Relaxed structures from a DFT study of a vacancy of O at the head-to-tail 90° domain wall on (011) in polar orthorhombic (Pca21) HfO2

They can include metastable forms and reference structures, such as a clean host or a free molecule. Learned potentials proposed many of the starting structures, and made any amorphous part.

The defect with the wall at one place (Hf88O175, charge +2), relaxed in r2SCAN+rVV10:
263
Lattice="7.1141 5.2312 0 0 10.4624 0 3.5564 -0.0795 39.3342" pbc="T T T"
O 1.421 3.386 0.29
O 1.421 8.617 0.291
O 4.857 3.714 0.765
O 1.545 6.073 0.793
Hf 6.671 7.936 0.846
O 4.857 8.946 0.765
O 1.546 11.304 0.793
Hf 6.671 13.167 0.846
Hf 3.147 2.475 0.927
Hf 3.147 7.707 0.927
O 5.024 6.349 0.98
O 5.024 11.581 0.98
O 6.767 9.664 2.134
O 6.767 14.895 2.134
O 2.938 4.059 2.494
O 2.937 9.29 2.495
Hf 4.822 5.032 2.595
O 7.124 7.081 2.612
Hf 4.822 10.263 2.596
O 7.123 12.312 2.612
Hf 1.312 5.391 2.744
O 3.172 6.66 2.74
Hf 1.312 10.623 2.743
O 3.171 11.892 2.74
O 4.935 8.539 3.876
O 4.935 13.771 3.875
O 1.134 3.789 4.339
O 5.398 5.913 4.343
O 1.132 9.02 4.339
O 5.397 11.144 4.344
Hf 2.983 2.758 4.385
Hf 2.982 7.99 4.384
Hf 6.633 7.663 4.536
Hf 6.631 12.892 4.535
O 1.409 1.185 4.601
O 1.409 6.416 4.601
O 3.155 4.491 5.641
O 3.154 9.721 5.643
O 3.639 7.122 6.114
O 6.442 9.226 6.128
O 3.64 12.353 6.114
O 6.44 14.455 6.128
Hf 1.184 5.034 6.173
Hf 1.182 10.263 6.171
Hf 4.847 5.371 6.287
Hf 4.847 10.6 6.293
O 6.723 6.604 6.387
O 6.723 11.835 6.387
O 1.367 3.293 7.423
O 1.365 8.523 7.427
O 4.647 3.792 7.911
O 1.863 5.893 7.904
O 4.653 9.026 7.912
O 1.864 11.123 7.9
Hf 6.504 7.981 7.956
Hf 6.502 13.209 7.955
Hf 3.059 2.409 8.07
Hf 3.063 7.647 8.071
O 4.931 6.41 8.165
O 4.931 11.64 8.168
O 6.689 4.483 9.211
O 6.694 9.714 9.219
O 2.861 3.973 9.702
Hf 4.703 5.024 9.712
O 7.198 7.118 9.681
O 2.866 9.212 9.697
Hf 4.712 10.261 9.733
O 7.181 12.342 9.687
Hf 1.276 10.59 9.848
Hf 1.278 5.361 9.855
O 3.144 6.597 9.952
O 3.149 11.83 9.953
O 4.901 3.311 11.036
O 4.903 8.527 11.01
O 5.398 5.904 11.435
Hf 2.922 2.726 11.52
O 1.084 3.79 11.494
Hf 2.922 7.965 11.517
O 1.085 9.013 11.473
O 5.391 11.125 11.471
Hf 6.61 7.656 11.627
Hf 6.605 12.865 11.631
O 1.358 1.159 11.732
O 1.358 6.388 11.74
O 3.102 4.444 12.84
O 3.119 9.678 12.832
O 3.59 1.833 13.247
O 3.587 7.089 13.248
O 6.441 3.97 13.269
Hf 4.834 5.329 13.327
O 6.413 9.206 13.278
Hf 8.253 10.252 13.321
Hf 8.257 15.48 13.296
Hf 4.827 10.559 13.414
O 6.669 6.601 13.492
O 6.687 11.811 13.511
O 1.359 8.511 14.59
O 8.397 8.51 14.587
O 4.701 3.681 15.011
O 1.687 0.678 15.06
O 1.768 5.93 15.097
Hf 6.491 7.881 15.108
O 4.713 8.942 15.105
Hf 6.544 13.114 15.097
Hf 2.999 2.369 15.178
O 4.876 6.31 15.213
Hf 3.064 7.616 15.208
O 4.896 11.533 15.316
O 6.66 4.318 16.526
O 2.839 3.948 16.6
Hf 4.633 4.884 16.669
O 6.7 9.538 16.726
O 2.876 9.165 16.811
O 6.915 6.935 16.902
Hf 4.676 10.223 16.927
O 7.075 12.233 16.851
O 3.02 1.364 17.034
Hf 8.35 5.343 17.035
Hf 8.418 10.574 17.067
O 3.261 6.476 17.206
O 4.813 3.541 18.249
O 4.869 8.479 18.25
O 4.892 11.371 18.637
O 8.402 14.243 18.639
Hf 6.8 8.009 18.735
O 8.63 9.01 18.66
Hf 6.634 13.128 18.744
Hf 3.138 2.455 18.808
Hf 2.974 7.876 18.761
O 8.396 6.412 18.872
O 8.37 11.652 18.892
O 6.551 4.492 19.962
O 6.67 9.707 20.011
O 3.294 9.376 20.281
O 3.37 4.084 20.409
O 6.178 7.044 20.388
Hf 8.512 5.08 20.499
O 3.296 6.671 20.45
Hf 8.611 10.293 20.504
O 6.26 12.344 20.531
O 3.152 1.453 20.607
Hf 4.975 10.637 20.646
Hf 4.963 5.342 20.826
O 8.453 8.516 21.691
O 8.456 13.758 21.654
O 5.129 9.023 22.143
O 5.177 3.803 22.242
O 7.941 5.922 22.209
O 8.083 11.189 22.213
Hf 3.294 2.764 22.306
Hf 3.268 8.008 22.271
Hf 6.746 7.685 22.426
O 4.874 6.445 22.541
O 4.897 11.662 22.491
Hf 6.784 12.885 22.475
O 3.111 9.747 23.434
O 3.139 4.518 23.475
O 6.968 9.232 23.936
O 2.624 1.898 23.979
O 6.988 3.988 23.983
O 2.63 7.153 23.976
Hf 5.115 5.031 24.138
Hf 5.091 10.263 24.083
Hf 8.549 5.386 24.228
Hf 8.566 10.613 24.227
O 6.7 6.608 24.269
O 6.701 11.813 24.279
O 4.917 8.508 25.231
O 4.923 3.268 25.251
O 8.765 9.049 25.749
O 4.398 5.902 25.78
O 4.395 11.123 25.756
O 8.775 14.289 25.759
Hf 6.898 8 25.868
Hf 6.912 13.223 25.879
Hf 3.224 2.423 26.004
Hf 3.228 7.665 26.004
O 8.485 6.444 26.062
O 8.498 11.676 26.058
O 6.702 4.529 27.008
O 6.705 9.763 27.007
O 3.445 3.978 27.538
O 6.191 7.137 27.541
O 3.447 9.209 27.541
O 6.193 12.363 27.545
Hf 8.695 5.037 27.649
Hf 8.695 10.267 27.649
O 3.163 1.358 27.84
Hf 5.015 5.376 27.787
O 3.16 6.59 27.847
Hf 5.016 10.605 27.777
O 8.493 8.503 28.794
O 8.49 13.734 28.792
O 5.235 3.817 29.32
O 7.977 5.891 29.324
O 5.236 9.05 29.319
O 7.978 11.12 29.325
Hf 3.37 2.759 29.426
Hf 3.37 7.99 29.427
O 4.952 6.438 29.625
Hf 6.806 7.652 29.555
O 4.95 11.668 29.621
Hf 6.805 12.881 29.556
O 3.17 4.517 30.579
O 3.168 9.749 30.58
O 7.02 3.972 31.105
O 9.771 7.128 31.104
O 7.019 9.204 31.105
O 9.77 12.359 31.104
Hf 5.16 5.032 31.203
Hf 5.159 10.264 31.2
Hf 8.594 5.368 31.33
Hf 8.595 10.598 31.329
O 6.739 6.584 31.402
O 6.738 11.815 31.401
O 4.961 3.274 32.374
O 4.961 8.506 32.373
O 4.451 5.886 32.885
O 8.801 9.036 32.88
O 4.451 11.117 32.885
O 8.801 14.267 32.88
Hf 6.947 7.977 32.981
Hf 6.948 13.208 32.981
Hf 3.271 2.418 33.108
Hf 3.271 7.65 33.107
O 8.527 6.424 33.18
O 8.527 11.655 33.18
O 6.754 4.477 34.205
O 6.754 9.708 34.205
O 3.461 3.974 34.664
O 6.247 7.1 34.664
O 3.461 9.206 34.664
O 6.247 12.331 34.664
Hf 8.742 5.033 34.756
Hf 8.742 10.265 34.756
Hf 5.048 5.344 34.886
Hf 5.048 10.575 34.886
O 3.217 1.361 34.953
O 3.217 6.593 34.953
O 8.565 8.535 36
O 8.565 13.767 36
O 8.126 5.937 36.444
O 8.126 11.168 36.444
O 5.17 3.755 36.452
O 5.17 8.986 36.452
Hf 3.385 2.692 36.568
Hf 6.838 7.677 36.642
Hf 3.385 7.923 36.568
Hf 6.838 12.908 36.642
O 4.99 6.362 36.744
O 4.99 11.593 36.744
O 10.308 9.579 38.012
O 10.308 14.811 38.012
O 6.973 4.041 38.111
O 6.973 9.273 38.111
Hf 5.199 5.017 38.349
O 9.927 6.99 38.281
Hf 5.199 10.248 38.348
O 9.927 12.222 38.281
Hf 8.576 5.319 38.444
O 6.86 6.658 38.446
Hf 8.576 10.55 38.444
O 6.86 11.889 38.446
